Relaxed structures: Pbcn CaNb2O6(100) on P63/mmc MoSe2(0001)

2 cells of CaNb2O6(100) on 6 of MoSe2(0001), with [010] along [1-100]; the film is strained by −0.1% and −4.6% in the plane and +2.5% along its normal. The learned potential PET-MAD placed the film on the substrate, for up to three pairs of terminations. DFT then relaxed up to 6 Å on each side of the interface, with the rest of the substrate held and the rest of the film rigid, and the same atoms of each slab alone.

The interface (12 Ca, 24 Mo, 24 Nb, 72 O and 48 Se atoms), relaxed in r2SCAN+rVV10:
180
Lattice="0 5.733 0 -9.9299 0 0 0 0 61.44" pbc="T T F"
Se -8.27 0.955 6.77
Se -4.96 0.955 6.77
Se -1.65 0.955 6.77
Se -9.925 3.822 6.77
Se -6.615 3.822 6.77
Se -3.305 3.822 6.77
Mo -9.927 1.91 8.425
Mo -6.617 1.91 8.425
Mo -3.307 1.91 8.425
Mo -8.272 4.777 8.425
Mo -4.962 4.777 8.425
Mo -1.652 4.777 8.425
Se -8.273 0.954 10.074
Se -4.963 0.954 10.074
Se -1.653 0.954 10.074
Se -9.928 3.821 10.074
Se -6.617 3.821 10.074
Se -3.308 3.821 10.074
Se -6.62 1.911 13.359
Se -3.31 1.911 13.359
Se 0 1.911 13.359
Se -8.275 4.777 13.359
Se -4.965 4.777 13.359
Se -1.655 4.777 13.359
Mo -8.275 0.956 15.018
Mo -4.965 0.956 15.018
Mo -1.655 0.956 15.018
Mo -6.62 3.822 15.018
Mo -3.31 3.822 15.018
Mo 0 3.822 15.018
Se -6.62 1.911 16.677
Se -3.31 1.911 16.677
Se 0 1.911 16.677
Se -8.275 4.777 16.677
Se -4.965 4.777 16.677
Se -1.655 4.777 16.677
Se -8.275 0.956 19.922
Se -4.965 0.956 19.922
Se -1.655 0.956 19.922
Se -6.62 3.822 19.922
Se -3.31 3.822 19.922
Se 0 3.822 19.922
Mo -6.62 1.911 21.581
Mo -3.31 1.911 21.581
Mo 0 1.911 21.581
Mo -8.275 4.777 21.581
Mo -4.965 4.777 21.581
Mo -1.655 4.777 21.581
Se -8.275 0.956 23.24
Se -4.965 0.956 23.24
Se -1.655 0.956 23.24
Se -6.62 3.822 23.24
Se -3.31 3.822 23.24
Se 0 3.822 23.24
Se -6.626 1.894 26.478
Se -3.308 1.897 26.481
Se -0.003 1.891 26.498
Se -8.282 4.761 26.482
Se -4.966 4.766 26.486
Se -1.654 4.762 26.487
Mo -8.266 0.93 28.147
Mo -1.669 0.934 28.149
Mo -4.967 0.958 28.139
Mo -6.632 3.802 28.132
Mo -3.304 3.801 28.139
Mo -0.001 3.812 28.146
Se -6.623 1.899 29.807
Se -3.314 1.898 29.813
Se -0.001 1.872 29.783
Se -8.265 4.758 29.813
Se -4.97 4.779 29.766
Se -1.667 4.762 29.813
Ca -5.045 3.334 32.466
Ca -0.069 3.394 32.467
O -9.16 5.242 33.232
O -4.207 5.198 33.241
O -6.138 1.488 33.498
O -1.173 1.507 33.487
O -6.737 4.132 33.487
O -1.764 4.153 33.512
O -8.676 2.205 33.618
O -3.702 2.181 33.616
Nb -4.748 0.631 34.473
Nb -9.721 0.653 34.474
Nb -2.26 2.867 34.647
Nb -7.224 2.866 34.65
O -8.104 1.021 35.731
O -3.14 1.012 35.733
O -5.614 2.498 35.795
O -0.652 2.499 35.795
O -5.613 5.387 35.937
O -0.642 5.393 35.939
O -8.105 3.927 36.005
O -3.14 3.923 36.007
Nb -7.219 0.054 37.158
Nb -2.252 0.053 37.159
Nb -9.71 3.56 37.175
Nb -4.746 3.558 37.175
O -6.18 4.291 38.182
O -1.215 4.291 38.182
O -8.662 5.06 38.183
O -3.697 5.06 38.183
O -6.678 1.285 38.336
O -1.713 1.285 38.336
O -9.16 2.335 38.339
O -4.195 2.335 38.339
Ca -4.986 0.501 39.706
Ca -0.021 0.501 39.706
Ca -7.463 3.116 39.707
Ca -2.498 3.116 39.707
O -8.255 1.285 41.077
O -3.29 1.285 41.077
O -5.774 2.329 41.083
O -0.809 2.329 41.083
O -8.752 4.291 41.229
O -3.787 4.291 41.229
O -6.271 5.056 41.229
O -1.306 5.056 41.229
Nb -7.714 0.049 42.244
Nb -2.749 0.049 42.244
Nb -5.229 3.567 42.246
Nb -0.265 3.567 42.246
O -6.864 3.927 43.425
O -1.899 3.927 43.425
O -9.351 5.424 43.421
O -4.386 5.424 43.421
O -6.865 1.059 43.668
O -1.9 1.059 43.668
O -9.346 2.557 43.668
O -4.381 2.557 43.668
Nb -5.232 0.7 44.846
Nb -0.267 0.7 44.846
Nb -7.712 2.916 44.847
Nb -2.747 2.916 44.847
O -8.751 1.423 45.859
O -3.786 1.423 45.859
O -6.268 2.192 45.861
O -1.303 2.192 45.861
O -8.254 4.152 46.013
O -3.289 4.152 46.013
O -5.772 5.196 46.013
O -0.807 5.196 46.013
Ca -7.465 0.247 47.385
Ca -2.5 0.247 47.385
Ca -4.981 3.37 47.385
Ca -0.016 3.37 47.385
O -6.675 4.15 48.757
O -1.71 4.15 48.757
O -9.159 5.204 48.752
O -4.194 5.204 48.752
O -6.186 1.422 48.914
O -1.221 1.422 48.914
O -8.668 2.199 48.914
O -3.703 2.199 48.914
Nb -9.703 0.7 49.93
Nb -4.738 0.7 49.93
Nb -7.229 2.922 49.919
Nb -2.264 2.922 49.919
O -5.619 2.556 51.094
O -0.654 2.556 51.094
O -8.093 1.098 51.157
O -3.128 1.098 51.157
O -8.093 3.988 51.296
O -3.128 3.988 51.296
O -5.611 5.471 51.364
O -0.646 5.471 51.364
Nb -9.704 3.62 52.444
Nb -4.739 3.62 52.444
Nb -7.241 0.105 52.614
Nb -2.276 0.105 52.614
O -6.2 4.282 53.464
O -1.235 4.282 53.464
O -9.222 2.365 53.618
O -4.257 2.365 53.618
O -8.623 4.993 53.597
O -3.659 4.993 53.597
O -6.709 1.272 53.847
O -1.744 1.272 53.847
Ca -7.518 3.126 54.642
Ca -2.553 3.126 54.642

The strained slab of Pbcn CaNb2O6(100) alone (12 Ca, 24 Nb and 72 O atoms), relaxed in r2SCAN+rVV10:
108
Lattice="0 5.733 0 -9.9299 0 0 0 0 35.84" pbc="T T F"
Ca -5.03 3.347 6.839
Ca -0.065 3.347 6.839
O -9.168 5.197 7.618
O -4.203 5.197 7.617
O -6.121 1.489 7.864
O -1.156 1.489 7.864
O -6.724 4.12 7.862
O -1.759 4.12 7.862
O -8.66 2.182 7.984
O -3.695 2.182 7.984
Nb -9.704 0.63 8.849
Nb -4.739 0.63 8.849
Nb -7.213 2.854 9.024
Nb -2.249 2.854 9.024
O -8.088 1.008 10.102
O -3.123 1.008 10.102
O -5.603 2.492 10.168
O -0.638 2.492 10.168
O -5.599 5.381 10.312
O -0.634 5.381 10.312
O -8.094 3.916 10.378
O -3.129 3.916 10.378
Nb -7.206 0.044 11.534
Nb -2.241 0.045 11.533
Nb -9.699 3.551 11.549
Nb -4.734 3.551 11.549
O -6.168 4.283 12.556
O -1.204 4.283 12.556
O -8.65 5.052 12.557
O -3.686 5.052 12.557
O -6.667 1.277 12.71
O -1.702 1.277 12.71
O -9.148 2.326 12.713
O -4.183 2.326 12.713
Ca -4.975 0.493 14.08
Ca -0.01 0.493 14.08
Ca -7.451 3.108 14.081
Ca -2.487 3.108 14.081
O -8.244 1.277 15.45
O -3.279 1.277 15.45
O -5.762 2.321 15.456
O -0.797 2.321 15.456
O -8.741 4.283 15.602
O -3.776 4.283 15.602
O -6.26 5.048 15.603
O -1.295 5.048 15.603
Nb -7.702 0.041 16.618
Nb -2.737 0.041 16.618
Nb -5.218 3.559 16.62
Nb -0.253 3.559 16.62
O -6.852 3.919 17.799
O -1.887 3.919 17.799
O -9.339 5.416 17.794
O -4.374 5.416 17.794
O -6.854 1.051 18.041
O -1.889 1.051 18.041
O -9.335 2.549 18.042
O -4.37 2.549 18.042
Nb -5.221 0.692 19.22
Nb -0.256 0.692 19.22
Nb -7.701 2.907 19.22
Nb -2.736 2.907 19.22
O -8.739 1.415 20.233
O -3.774 1.415 20.233
O -6.256 2.184 20.234
O -1.291 2.184 20.234
O -8.243 4.144 20.386
O -3.278 4.144 20.386
O -5.761 5.188 20.387
O -0.796 5.188 20.387
Ca -7.454 0.239 21.758
Ca -2.489 0.239 21.758
Ca -4.97 3.362 21.759
Ca -0.005 3.362 21.759
O -6.663 4.141 23.131
O -1.698 4.141 23.131
O -9.148 5.196 23.126
O -4.183 5.196 23.126
O -6.175 1.413 23.288
O -1.21 1.413 23.288
O -8.657 2.191 23.288
O -3.692 2.191 23.288
Nb -9.692 0.692 24.304
Nb -4.727 0.692 24.304
Nb -7.218 2.913 24.292
Nb -2.253 2.913 24.292
O -8.082 1.09 25.531
O -3.117 1.09 25.531
O -5.608 2.548 25.468
O -0.643 2.548 25.468
O -8.082 3.98 25.669
O -3.117 3.98 25.669
O -5.599 5.463 25.738
O -0.634 5.463 25.738
Nb -9.693 3.611 26.817
Nb -4.728 3.611 26.817
Nb -7.23 0.097 26.988
Nb -2.265 0.097 26.988
O -6.189 4.274 27.838
O -1.224 4.274 27.838
O -9.21 2.357 27.992
O -4.246 2.357 27.992
O -8.612 4.985 27.971
O -3.647 4.985 27.971
O -6.698 1.264 28.221
O -1.733 1.264 28.221
Ca -7.507 3.118 29.015
Ca -2.542 3.118 29.015
